Relaxed structures from a DFT study of an O vacancy holding one H in amorphous In-Ga oxide (In:Ga = 1:5)

They can include metastable forms and reference structures, such as a clean host or a free molecule. Learned potentials proposed many of the starting structures, and made any amorphous part.

A periodic cell (Ga60HIn12O107, charge -1), relaxed in HSE06:
180
Lattice="12.9607 0 0 0 12.9607 0 0 0 12.9607" pbc="T T T"
In 7.432 5.478 0.012
O 4.919 11.745 0.13
O 3.471 4.858 0.172
Ga 5.489 0.869 0.338
O 12.88 2.215 0.256
Ga 11.967 3.833 0.43
O 10.596 9.783 0.506
Ga 4.484 6.291 0.791
O 7.879 10.777 0.914
Ga 3.086 12.226 0.91
O 0.604 4.876 0.958
O 10.824 6.768 0.979
Ga 8.585 12.652 0.968
O 5.257 2.75 1.083
O 7.867 7.314 1.116
O 3.463 7.756 1.111
Ga 11.604 11.861 1.194
Ga 9.368 2.938 1.255
O 5.61 9.332 1.319
O 7.92 4.042 1.389
O 1.047 8.049 1.431
In 12.08 8.566 1.383
Ga 6.155 11.158 1.543
O 4.243 0.503 1.714
O 2.281 2.632 1.665
O 2.639 10.555 1.724
O 6.849 0.002 1.832
O 5.856 5.592 1.785
O 8.917 1.349 1.941
Ga 0.602 1.516 1.859
O 1.611 12.891 1.931
O 10.761 4.04 1.974
O 12.639 10.571 1.994
O 9.972 11.812 2.202
O 12.02 0.45 2.283
Ga 6.201 3.841 2.292
Ga 1.533 4.165 2.347
Ga 4.086 9.503 2.303
In 9.356 9.802 2.269
Ga 3.832 2.17 2.447
Ga 10.377 5.831 2.464
Ga 1.159 11.283 2.733
Ga 2.026 7.375 2.826
Ga 7.419 7.249 2.901
O 2.563 5.562 2.99
O 5.03 11.089 3.038
O 0.326 2.987 3.14
O 10.917 8.506 3.156
Ga 7.541 1.027 3.299
O 7.81 9.072 3.377
O 4.535 3.649 3.462
O 8.864 6.152 3.534
O 3.365 8.467 3.6
O 6.925 2.774 3.685
O 11.673 5.788 3.755
In 10.799 0.086 3.883
O 3.537 1.208 4.079
O 6.088 7.141 4.138
Ga 4.622 12.575 4.088
O 0.793 7.5 4.192
In 11.806 3.704 4.327
Ga 3.718 5.047 4.434
O 8.905 0.665 4.453
Ga 11.807 7.538 4.52
O 0.795 11.425 4.518
O 6.287 0.263 4.663
O 9.861 3.847 5.01
Ga 7.141 9.44 5.07
O 10.911 11.417 5.22
O 11.412 1.607 5.276
Ga 6.08 3.094 5.308
Ga 9.46 5.598 5.27
Ga 4.037 8.284 5.322
O 3.7 11.762 5.405
O 2.548 3.97 5.495
Ga 3.156 2.23 5.571
O 5.453 4.854 5.574
O 3.537 6.501 5.584
O 5.391 9.485 5.674
Ga 12.493 10.584 5.673
O 7.952 10.952 5.687
Ga 6.645 6.575 5.769
O 10.66 6.817 5.949
O 12.465 8.771 5.877
In 9.3 1.983 6.011
Ga 1.254 7.901 5.96
O 7.876 8.023 6.009
O 12.762 3.796 6.211
In 1.88 12.314 6.165
Ga 7.141 12.551 6.185
O 4.825 2.227 6.395
O 8.004 5.491 6.435
O 2.659 8.958 6.377
O 1.959 1.376 6.609
O 7.432 2.76 6.583
Ga 9.645 11.43 6.625
Ga 12.078 2.259 6.929
Ga 1.33 4.675 6.93
O 0.621 6.418 6.861
O 8.719 0.082 7.009
Ga 4.469 5.569 7.145
In 4.405 10.805 7.137
O 5.57 7.049 7.224
O 0.472 11.117 7.155
O 9.831 9.656 7.354
Ga 8.671 8.3 7.606
O 5.932 12.25 7.573
O 10.402 2.554 7.687
Ga 7.509 4.235 7.691
In 11.677 6.949 7.765
O 12.871 1.037 8.005
O 2.934 5.159 7.994
O 10.97 11.696 8.025
O 2.821 11.889 8.011
Ga 5.061 2.578 8.225
O 5.717 4.319 8.191
Ga 1.647 1.715 8.483
O 1.014 3.578 8.546
O 9.567 7.059 8.636
O 7.392 9.061 8.73
Ga 1.584 10.628 8.67
Ga 5.777 8.082 8.793
O 12.187 8.711 8.839
O 4.649 9.575 8.75
Ga 10.958 10.032 8.795
O 3.399 2.467 8.928
Ga 12.127 12.69 9.008
O 8.687 4.294 9.111
Ga 6.122 12.712 9.348
O 6.135 1.627 9.405
Ga 9.947 2.84 9.431
Ga 2.714 4.135 9.541
O 12.328 5.969 9.464
H 1.802 7.626 9.516
O 6.814 6.505 9.72
O 4.321 7.31 9.726
Ga 3.078 8.87 9.676
Ga 8.585 6.057 9.824
O 0.243 11.438 9.871
O 7.719 11.935 9.992
O 1.634 0.927 10.118
O 10.878 0.36 10.19
O 11.576 2.923 10.226
Ga 12.721 4.329 10.17
O 8.7 1.8 10.316
Ga 7.84 10.025 10.262
O 9.911 10.353 10.306
O 4.597 12.279 10.346
In 0.232 7.758 10.479
O 4.198 4.49 10.643
Ga 5.243 5.987 10.577
Ga 9.128 12.931 10.694
Ga 3.178 0.514 10.905
Ga 7.042 2.264 10.999
O 1.474 4.276 10.952
O 6.202 9.875 11.221
O 11.333 7.87 11.506
O 8.441 8.693 11.51
O 3.391 9.4 11.545
Ga 4.635 10.78 11.493
O 9.041 5.793 11.599
O 6.439 3.854 11.745
Ga 0.733 11.347 11.674
Ga 10.158 9.256 11.777
O 11.983 4.992 11.927
O 1.621 6.973 11.927
In 11.497 1.263 11.954
O 4.17 1.679 11.978
O 0.701 9.533 12.027
O 2.406 12.168 12.117
O 6.933 0.915 12.212
Ga 10.737 6.274 12.167
Ga 4.56 3.497 12.273
O 5.713 6.652 12.301
Ga 1.714 5.257 12.486
O 9.641 12.826 12.46
O 12.385 12.316 12.561
O 10.347 2.852 12.703
Ga 2.135 8.528 12.83
In 6.818 8.626 12.792

A periodic cell (Ga60HIn12O107, charge +1), relaxed in r2SCAN:
180
Lattice="12.9607 0 0 0 12.9607 0 0 0 12.9607" pbc="T T T"
O 4.91 11.836 0.14
O 0.194 2.38 0.198
Ga 5.486 0.948 0.345
O 3.347 5.114 0.291
Ga 12.067 3.911 0.428
O 10.535 9.861 0.449
Ga 4.594 6.367 0.852
O 10.824 6.781 0.933
O 7.755 10.706 0.91
Ga 11.357 11.892 0.903
Ga 3.084 12.347 0.863
O 0.614 5.031 1.046
Ga 8.524 12.622 0.993
O 5.324 2.907 1.06
Ga 9.499 2.893 1.121
O 7.918 7.443 1.139
O 8.12 4.159 1.21
O 3.441 7.751 1.259
O 5.501 9.363 1.349
O 2.651 2.861 1.445
O 1.021 8.107 1.403
In 12.05 8.674 1.354
O 2.562 10.624 1.604
Ga 6.065 11.185 1.594
O 4.281 0.575 1.78
O 8.819 1.409 1.834
Ga 0.431 1.48 1.801
O 6.814 12.955 1.829
O 1.595 0.046 1.882
O 12.511 10.724 1.862
O 10.83 4.013 1.955
O 5.921 5.701 2.042
O 11.822 0.524 2.067
Ga 6.483 3.917 2.098
In 9.235 9.718 2.245
O 9.838 11.77 2.188
Ga 1.675 4.189 2.26
Ga 3.963 9.585 2.303
Ga 10.302 5.816 2.401
Ga 1.059 11.362 2.605
Ga 3.809 2.125 2.651
Ga 2.062 7.351 2.747
Ga 7.256 7.157 2.873
O 0.5 2.939 3.054
O 2.652 5.542 3.083
O 10.87 8.528 3.116
O 4.918 11.118 3.092
Ga 7.473 1.092 3.253
O 7.667 8.99 3.404
O 8.752 6.107 3.498
O 6.9 2.871 3.587
O 11.556 5.764 3.74
O 3.22 8.635 3.678
In 10.72 0.04 3.755
O 4.389 3.432 3.886
O 0.759 7.376 4.062
O 3.292 1.059 4.161
In 11.846 3.655 4.231
Ga 4.53 12.541 4.217
O 5.916 7.173 4.282
O 8.837 0.665 4.363
O 0.813 11.366 4.425
Ga 11.752 7.514 4.463
Ga 3.592 5.054 4.649
O 6.177 0.367 4.683
O 9.877 3.816 4.959
Ga 4.385 8.091 4.989
O 11.405 1.558 5.128
Ga 7.108 9.453 5.109
O 10.821 11.382 5.113
Ga 5.895 3.124 5.21
Ga 9.459 5.565 5.224
Ga 12.412 10.499 5.448
Ga 3.099 2.197 5.632
O 3.25 6.739 5.593
O 3.74 11.74 5.638
O 2.453 3.949 5.66
O 5.281 4.941 5.717
O 7.858 10.996 5.677
Ga 1.382 7.584 5.776
O 12.481 8.694 5.768
O 5.335 9.453 5.754
In 9.227 1.991 5.912
Ga 6.63 6.56 5.894
O 10.607 6.827 5.919
O 7.825 8.017 6.042
O 12.736 3.687 6.183
In 1.839 12.217 6.233
Ga 7.029 12.596 6.2
O 7.329 2.772 6.447
O 7.989 5.445 6.418
O 4.758 2.248 6.474
Ga 9.584 11.479 6.551
O 2.057 1.255 6.784
Ga 12.005 2.143 6.821
O 0.599 6.289 6.818
O 8.635 0.129 6.947
O 2.104 8.901 6.92
Ga 1.26 4.57 7.012
O 0.203 11.165 6.995
O 5.534 7.017 7.33
O 9.828 9.671 7.258
In 4.428 10.704 7.347
Ga 4.587 5.463 7.473
H 2.733 8.428 7.487
O 10.36 2.417 7.629
Ga 8.662 8.338 7.617
Ga 7.541 4.136 7.66
In 11.736 7.05 7.677
O 5.907 12.219 7.674
O 12.839 1.014 7.974
O 10.798 11.793 8.02
O 2.578 11.345 8.12
O 2.984 5.084 8.156
Ga 5.021 2.494 8.292
Ga 1.107 10.216 8.347
O 5.777 4.238 8.361
Ga 1.543 1.731 8.564
O 1.021 3.585 8.625
O 9.679 7.155 8.616
O 12.381 8.948 8.646
O 7.354 9.085 8.735
Ga 10.91 10.095 8.71
O 4.496 9.261 8.846
Ga 12.09 12.65 8.949
O 8.819 4.284 8.981
Ga 5.843 7.924 8.985
O 3.385 2.309 9.129
O 6.222 1.674 9.422
Ga 10.015 2.797 9.383
O 12.516 6.187 9.447
Ga 6.199 12.772 9.435
Ga 2.847 4.076 9.73
Ga 8.723 6.025 9.724
O 6.946 6.481 9.749
O 0.181 11.309 9.759
O 4.453 6.952 9.937
Ga 3.21 8.418 10.019
O 11.673 3.056 10.123
Ga 12.826 4.485 10.104
O 7.783 12.003 10.077
O 10.95 0.437 10.193
O 1.433 0.958 10.239
O 9.916 10.342 10.24
Ga 7.836 10.079 10.255
O 4.571 12.35 10.302
O 8.78 1.853 10.387
In 0.399 8.037 10.408
Ga 5.544 5.569 10.75
Ga 9.222 0.045 10.797
Ga 3.116 0.577 10.866
Ga 7.109 2.465 10.986
O 4.265 4.2 10.962
O 1.535 4.354 11.021
O 6.165 9.955 11.185
O 6.883 4.242 11.403
O 9.312 5.865 11.462
O 11.469 8.01 11.456
O 8.421 8.724 11.496
Ga 4.592 10.871 11.498
Ga 0.749 11.418 11.568
In 11.973 1.462 11.687
Ga 10.153 9.272 11.722
O 3.478 9.379 11.678
O 1.742 7.155 11.833
O 12.193 5.088 11.912
O 2.453 12.137 12.038
Ga 10.948 6.383 12.092
O 0.708 9.646 12.052
O 6.912 1.121 12.21
O 3.974 1.604 12.158
O 5.826 6.64 12.4
Ga 1.61 5.481 12.497
O 12.465 12.452 12.454
O 9.678 12.615 12.546
O 10.59 2.818 12.643
Ga 3.908 3.378 12.766
In 7.73 5.683 12.819
In 6.816 8.777 12.828
Ga 2.127 8.69 12.909

A periodic cell (Ga60HIn12O107, charge +1), relaxed in HSE06:
180
Lattice="12.9607 0 0 0 12.9607 0 0 0 12.9607" pbc="T T T"
O 4.915 11.836 0.134
O 0.064 2.332 0.212
Ga 5.467 0.957 0.314
O 3.321 5.099 0.295
Ga 12.022 3.915 0.414
O 10.586 9.873 0.478
Ga 4.577 6.355 0.844
O 10.839 6.807 0.934
O 7.79 10.716 0.937
Ga 3.082 12.345 0.88
O 0.594 5 1.011
Ga 11.443 11.832 1.009
Ga 8.56 12.644 0.992
O 5.274 2.916 1.052
O 7.895 7.394 1.133
Ga 9.44 2.938 1.167
O 8.038 4.154 1.221
O 3.447 7.759 1.232
O 5.519 9.387 1.335
O 2.6 2.837 1.44
O 1.028 8.072 1.383
In 12.07 8.649 1.391
Ga 6.086 11.209 1.583
O 4.282 0.584 1.748
O 2.584 10.646 1.651
O 6.84 0.01 1.812
Ga 0.437 1.488 1.817
O 1.598 0.05 1.904
O 8.852 1.413 1.871
O 10.796 4.053 1.943
O 12.57 10.67 1.945
O 11.87 0.473 2.131
Ga 6.406 3.924 2.118
O 5.869 5.705 2.066
Ga 1.652 4.191 2.241
O 9.872 11.778 2.187
Ga 3.99 9.6 2.296
In 9.258 9.742 2.266
Ga 10.329 5.853 2.412
Ga 3.809 2.136 2.618
Ga 2.072 7.362 2.742
Ga 1.101 11.373 2.661
Ga 7.276 7.151 2.878
O 0.47 2.959 3.05
O 2.61 5.543 3.078
O 10.864 8.515 3.12
O 4.943 11.135 3.08
Ga 7.48 1.086 3.257
O 7.702 8.983 3.404
O 8.777 6.119 3.501
O 6.876 2.856 3.577
O 11.585 5.777 3.743
O 3.262 8.621 3.651
In 10.72 0.058 3.787
O 4.396 3.464 3.833
O 3.343 1.073 4.143
O 0.772 7.432 4.059
Ga 4.553 12.539 4.225
In 11.853 3.675 4.253
O 5.954 7.181 4.29
O 8.844 0.678 4.376
Ga 11.76 7.524 4.481
O 0.841 11.376 4.469
Ga 3.581 5.044 4.625
O 6.207 0.334 4.679
O 9.892 3.829 4.963
Ga 4.404 8.078 4.973
O 11.398 1.574 5.139
Ga 7.131 9.447 5.107
O 10.843 11.397 5.129
Ga 5.897 3.141 5.197
Ga 9.468 5.574 5.226
Ga 12.429 10.511 5.475
Ga 3.106 2.183 5.623
O 3.259 6.734 5.563
O 3.753 11.736 5.634
O 2.473 3.937 5.665
O 5.276 4.943 5.697
O 5.35 9.443 5.736
O 7.886 10.985 5.677
Ga 1.388 7.581 5.774
O 12.475 8.708 5.771
In 9.232 2.003 5.916
Ga 6.643 6.576 5.905
O 10.626 6.818 5.928
O 7.834 8.028 6.067
O 12.755 3.678 6.177
Ga 7.053 12.577 6.196
In 1.864 12.194 6.26
O 4.775 2.242 6.437
O 7.34 2.792 6.431
O 7.991 5.45 6.4
Ga 9.608 11.485 6.568
O 2.062 1.234 6.758
Ga 12.009 2.149 6.827
O 0.587 6.285 6.793
O 8.649 0.125 6.943
O 2.108 8.88 6.918
Ga 1.265 4.575 7.009
O 0.227 11.158 7.021
O 5.531 7.009 7.325
O 9.831 9.69 7.292
In 4.445 10.682 7.327
Ga 4.573 5.459 7.439
H 2.729 8.412 7.489
O 10.362 2.439 7.619
Ga 7.54 4.152 7.644
Ga 8.675 8.352 7.637
In 11.74 7.044 7.689
O 5.914 12.194 7.656
O 12.847 1.032 7.98
O 10.834 11.8 8.028
O 2.966 5.138 8.142
O 2.604 11.304 8.109
Ga 5.029 2.507 8.254
O 5.775 4.244 8.323
Ga 1.12 10.209 8.372
Ga 1.577 1.739 8.538
O 1.01 3.588 8.615
O 9.677 7.144 8.613
O 12.378 8.94 8.656
Ga 10.931 10.111 8.729
O 7.366 9.065 8.765
O 4.514 9.259 8.833
O 3.384 2.402 9.037
O 8.808 4.299 8.968
Ga 5.844 7.913 8.981
Ga 12.113 12.673 8.969
O 6.188 1.655 9.4
Ga 10.005 2.818 9.369
O 12.519 6.17 9.44
Ga 6.177 12.756 9.412
Ga 2.829 4.106 9.702
Ga 8.714 6.028 9.726
O 6.937 6.477 9.748
O 0.178 11.306 9.777
O 4.453 6.969 9.941
Ga 3.217 8.437 10.002
O 1.533 0.876 10.142
Ga 12.798 4.457 10.11
O 7.755 11.981 10.057
O 10.928 0.417 10.196
O 11.628 3.047 10.161
O 8.749 1.851 10.325
Ga 7.847 10.063 10.274
O 9.921 10.346 10.25
O 4.582 12.309 10.317
In 0.392 8.02 10.403
Ga 9.171 0.045 10.744
Ga 5.529 5.579 10.748
Ga 3.129 0.508 10.884
Ga 7.09 2.463 10.95
O 4.236 4.227 10.954
O 1.516 4.348 11.006
O 6.189 9.922 11.216
O 6.866 4.235 11.374
O 11.463 8.015 11.443
O 9.286 5.891 11.471
O 8.454 8.759 11.545
Ga 4.627 10.839 11.516
Ga 0.732 11.408 11.588
Ga 10.186 9.305 11.745
O 3.473 9.384 11.665
In 11.72 1.393 11.824
O 1.733 7.136 11.811
O 12.152 5.089 11.905
O 3.968 1.607 12.127
Ga 10.929 6.401 12.092
O 0.718 9.634 12.054
O 2.42 12.14 12.079
O 6.886 1.147 12.188
O 5.818 6.611 12.405
Ga 1.595 5.467 12.48
O 12.417 12.403 12.49
O 9.637 12.726 12.5
O 10.482 2.872 12.658
Ga 3.888 3.378 12.731
In 7.704 5.649 12.807
Ga 2.13 8.655 12.886
In 6.848 8.767 12.857

A periodic cell (Ga60HIn12O107, charge +1), relaxed in r2SCAN:
180
Lattice="12.9607 0 0 0 12.9607 0 0 0 12.9607" pbc="T T T"
O 4.913 11.81 0.103
O 12.867 2.26 0.239
O 3.303 4.979 0.249
Ga 5.495 0.975 0.332
Ga 11.94 3.884 0.411
O 10.616 9.841 0.529
Ga 4.514 6.309 0.774
O 7.866 10.795 0.916
Ga 3.116 12.26 0.916
O 5.229 2.896 0.95
O 0.548 4.948 0.972
O 10.803 6.805 0.996
Ga 8.611 12.646 1.002
O 7.867 7.313 1.113
O 3.472 7.775 1.084
Ga 11.576 11.798 1.178
Ga 9.348 2.95 1.253
O 1.034 7.917 1.323
O 5.591 9.382 1.301
O 7.869 4.036 1.354
In 12.091 8.568 1.431
Ga 6.139 11.204 1.538
O 2.309 2.655 1.563
O 4.281 0.571 1.716
O 2.622 10.552 1.673
O 6.849 0.049 1.8
Ga 0.569 1.514 1.83
O 5.82 5.681 1.938
O 1.646 12.925 1.945
O 8.961 1.355 1.975
O 10.735 4.059 1.979
O 12.667 10.558 2.003
O 12.017 0.419 2.239
O 9.954 11.785 2.222
Ga 6.161 3.871 2.275
Ga 1.54 4.174 2.285
Ga 4.071 9.52 2.29
In 9.308 9.754 2.27
Ga 3.73 2.115 2.542
Ga 10.321 5.852 2.477
Ga 1.172 11.309 2.729
Ga 2.05 7.341 2.759
Ga 7.272 7.156 2.872
O 2.561 5.532 3.011
O 4.97 11.131 3.032
O 0.361 2.972 3.11
O 10.913 8.516 3.192
Ga 7.528 1.032 3.306
O 7.744 8.996 3.341
O 4.499 3.57 3.474
O 8.785 6.13 3.544
O 3.368 8.447 3.568
O 6.902 2.78 3.663
O 11.661 5.786 3.735
In 10.776 0.081 3.849
O 3.433 1.111 4.133
O 0.811 7.539 4.117
O 5.987 7.171 4.229
Ga 4.602 12.533 4.192
In 11.796 3.686 4.282
O 8.87 0.619 4.472
Ga 3.684 4.984 4.457
Ga 11.826 7.507 4.519
O 0.824 11.375 4.53
O 6.261 0.265 4.699
O 9.847 3.833 5.004
Ga 7.211 9.416 5.051
O 11.403 1.596 5.227
Ga 4.183 8.158 5.211
O 10.929 11.399 5.209
Ga 6.064 3.073 5.308
Ga 9.446 5.585 5.278
O 2.534 3.894 5.537
Ga 3.141 2.157 5.632
O 5.413 4.832 5.59
O 3.45 6.462 5.587
O 5.448 9.463 5.595
Ga 12.476 10.497 5.617
O 3.739 11.76 5.592
O 7.982 10.943 5.674
Ga 6.665 6.569 5.811
O 10.657 6.808 5.94
Ga 1.407 7.829 5.864
O 12.519 8.687 5.912
In 9.267 1.97 6.004
O 7.915 8.001 6.019
O 12.77 3.761 6.192
In 1.865 12.205 6.228
Ga 7.109 12.505 6.218
O 2.797 8.926 6.33
O 4.817 2.208 6.424
O 7.999 5.477 6.467
O 7.403 2.755 6.596
Ga 9.664 11.452 6.618
O 2.08 1.219 6.749
O 0.682 6.403 6.805
Ga 12.05 2.227 6.887
Ga 1.325 4.644 6.93
O 8.684 0.064 7.048
In 4.454 10.517 7.118
O 0.504 10.947 7.133
Ga 4.447 5.567 7.166
O 5.534 7.061 7.219
O 9.877 9.667 7.352
Ga 8.708 8.313 7.614
O 5.88 12.127 7.598
O 10.399 2.504 7.668
Ga 7.496 4.217 7.72
In 11.769 7.036 7.696
O 12.869 1.004 7.958
O 2.926 5.139 8.035
O 11.019 11.733 8.006
Ga 5.011 2.584 8.248
O 2.744 11.399 8.228
O 5.697 4.334 8.273
Ga 1.58 1.754 8.519
O 0.986 3.594 8.57
O 9.694 7.133 8.651
O 7.394 9.059 8.719
Ga 1.218 10.139 8.678
O 12.354 8.883 8.806
O 4.637 9.412 8.845
Ga 10.94 10.092 8.817
Ga 5.846 7.942 8.88
O 3.353 2.432 8.996
H 3.241 11.796 8.971
Ga 12.163 12.697 9.047
O 8.764 4.317 9.055
Ga 6.106 12.73 9.332
O 6.119 1.637 9.381
Ga 9.973 2.846 9.408
O 12.513 6.123 9.442
Ga 2.723 4.141 9.595
O 6.915 6.492 9.677
Ga 8.7 6.062 9.781
O 4.399 7.059 9.811
Ga 3.233 8.577 9.812
O 0.22 11.311 9.871
O 7.684 11.958 10.015
O 1.539 0.802 10.072
Ga 12.732 4.411 10.139
O 10.896 0.384 10.197
O 11.589 3.001 10.212
O 4.473 12.273 10.243
O 8.703 1.819 10.267
Ga 7.808 10.048 10.252
O 9.904 10.414 10.314
In 0.193 7.904 10.537
Ga 5.49 5.641 10.598
Ga 9.113 0.006 10.678
O 4.179 4.332 10.779
Ga 3.077 0.529 10.942
Ga 7.057 2.415 10.919
O 1.466 4.297 10.985
O 6.171 9.892 11.208
O 6.694 4.16 11.394
O 11.302 7.956 11.493
O 8.426 8.735 11.513
O 3.403 9.411 11.548
Ga 4.624 10.818 11.491
O 9.135 5.843 11.556
O 1.732 7.076 11.702
Ga 0.711 11.358 11.695
Ga 10.123 9.335 11.807
O 12.056 5.095 11.909
In 11.459 1.285 11.984
O 6.875 1.09 12.15
O 3.999 1.647 12.052
O 0.686 9.546 12.064
O 2.385 12.146 12.126
Ga 10.771 6.346 12.18
O 5.75 6.601 12.306
Ga 4.109 3.451 12.455
Ga 1.576 5.405 12.461
O 9.614 12.87 12.457
O 12.362 12.318 12.556
O 10.324 2.931 12.679
Ga 2.158 8.575 12.834
In 6.786 8.613 12.781
In 7.535 5.491 12.907

A periodic cell (Ga60HIn12O107, charge +1), relaxed in HSE06:
180
Lattice="12.9607 0 0 0 12.9607 0 0 0 12.9607" pbc="T T T"
In 7.429 5.484 0.017
O 4.91 11.78 0.124
O 12.856 2.232 0.241
O 3.46 4.894 0.157
Ga 5.496 0.909 0.357
Ga 11.951 3.866 0.378
O 10.613 9.819 0.545
Ga 4.5 6.296 0.796
O 0.614 4.916 0.873
O 7.856 10.774 0.931
Ga 3.08 12.247 0.93
O 10.781 6.814 1.01
Ga 8.581 12.652 0.98
O 5.244 2.784 1.067
O 7.838 7.318 1.124
O 3.439 7.741 1.07
Ga 9.356 2.944 1.238
Ga 11.583 11.812 1.2
O 1.019 7.955 1.323
O 5.571 9.369 1.324
O 7.899 4.041 1.386
In 12.075 8.563 1.457
O 2.265 2.621 1.646
Ga 6.133 11.188 1.561
O 4.239 0.53 1.701
O 2.611 10.554 1.706
O 6.841 0.013 1.839
Ga 0.573 1.518 1.847
O 5.846 5.618 1.846
O 8.919 1.355 1.943
O 10.743 4.07 1.921
O 12.648 10.556 2.022
O 1.609 12.905 1.954
O 9.952 11.805 2.218
O 12.012 0.423 2.267
Ga 6.189 3.839 2.302
Ga 1.508 4.169 2.27
Ga 4.064 9.546 2.321
In 9.335 9.796 2.293
Ga 3.795 2.154 2.466
Ga 10.338 5.827 2.474
Ga 2.038 7.347 2.741
Ga 1.154 11.303 2.744
Ga 7.36 7.208 2.903
O 2.54 5.533 2.97
O 0.289 3.012 3.084
O 4.972 11.126 3.053
O 10.917 8.53 3.211
Ga 7.538 1.023 3.311
O 7.794 9.031 3.37
O 4.517 3.61 3.468
O 8.827 6.142 3.555
O 3.374 8.428 3.556
O 6.909 2.76 3.693
O 11.653 5.78 3.752
In 10.791 0.08 3.876
O 3.509 1.158 4.099
O 0.803 7.534 4.11
O 6.046 7.154 4.193
Ga 4.612 12.562 4.173
In 11.802 3.691 4.324
Ga 3.669 4.984 4.42
O 8.896 0.638 4.461
Ga 11.819 7.506 4.525
O 0.814 11.383 4.543
O 6.286 0.237 4.699
O 9.858 3.836 5.007
Ga 7.211 9.411 5.073
Ga 4.151 8.167 5.221
O 10.93 11.396 5.221
O 11.402 1.593 5.269
Ga 6.077 3.078 5.324
Ga 9.464 5.585 5.287
O 2.535 3.893 5.51
O 3.483 6.45 5.549
Ga 3.162 2.162 5.606
O 5.447 4.839 5.576
O 5.438 9.449 5.592
Ga 12.48 10.502 5.627
O 3.713 11.78 5.551
O 7.986 10.925 5.711
Ga 6.666 6.55 5.793
Ga 1.376 7.835 5.859
O 12.517 8.695 5.904
In 9.282 1.968 6.006
O 10.671 6.804 5.966
O 7.904 7.996 6.036
O 12.761 3.764 6.206
In 1.854 12.224 6.222
Ga 7.136 12.508 6.214
O 2.775 8.913 6.319
O 4.827 2.213 6.423
O 8.014 5.476 6.465
O 7.427 2.746 6.595
Ga 9.673 11.434 6.633
O 2.079 1.232 6.716
O 0.671 6.403 6.796
Ga 12.039 2.246 6.931
Ga 1.333 4.645 6.909
O 8.712 0.058 7.032
Ga 4.466 5.538 7.128
In 4.464 10.587 7.068
O 0.512 10.952 7.133
O 5.533 7.053 7.2
O 9.887 9.648 7.377
Ga 8.716 8.294 7.622
O 5.893 12.153 7.579
O 10.375 2.532 7.685
Ga 7.503 4.212 7.707
In 11.776 7.03 7.713
O 12.877 1.012 7.972
O 2.93 5.158 7.985
O 11.027 11.711 8.021
O 5.708 4.317 8.209
O 2.753 11.461 8.187
Ga 5.037 2.582 8.251
Ga 1.611 1.753 8.504
O 1.011 3.583 8.531
O 9.644 7.09 8.673
O 7.404 9.047 8.726
Ga 1.23 10.176 8.683
Ga 5.816 8.013 8.803
O 12.355 8.86 8.843
O 4.661 9.516 8.792
Ga 10.951 10.076 8.836
H 3.226 11.884 8.924
O 3.378 2.458 8.977
Ga 12.158 12.702 9.043
O 8.683 4.308 9.12
Ga 6.109 12.704 9.327
O 6.121 1.61 9.402
Ga 9.941 2.858 9.43
O 12.512 6.123 9.44
Ga 2.703 4.153 9.535
O 6.817 6.507 9.702
O 4.306 7.232 9.735
Ga 3.199 8.761 9.745
Ga 8.609 6.072 9.811
O 0.234 11.34 9.869
O 7.698 11.94 9.997
O 1.622 0.803 10.051
O 10.904 0.377 10.209
O 11.577 3.01 10.176
Ga 12.694 4.428 10.171
O 8.698 1.799 10.303
Ga 7.804 10.036 10.26
O 9.912 10.399 10.326
O 4.494 12.269 10.255
O 4.177 4.477 10.649
Ga 5.283 5.92 10.595
In 0.144 7.858 10.587
Ga 9.127 12.936 10.683
O 1.451 4.309 10.93
Ga 3.136 0.571 10.964
Ga 7.041 2.275 10.99
O 6.173 9.883 11.219
O 11.242 7.915 11.494
O 8.421 8.748 11.53
O 3.385 9.454 11.532
Ga 4.64 10.827 11.504
O 9.009 5.824 11.598
O 6.428 3.883 11.709
O 1.727 7.043 11.701
Ga 0.73 11.362 11.69
Ga 10.119 9.333 11.824
O 11.94 5.076 11.897
In 11.454 1.24 12.009
O 4.155 1.697 11.985
O 0.696 9.535 12.017
O 2.385 12.192 12.137
O 6.918 0.935 12.208
Ga 10.671 6.327 12.207
Ga 4.549 3.511 12.284
O 5.719 6.647 12.303
Ga 1.74 5.329 12.423
O 9.627 12.819 12.457
O 12.37 12.293 12.569
O 10.325 2.871 12.669
Ga 2.151 8.544 12.806
In 6.814 8.665 12.825
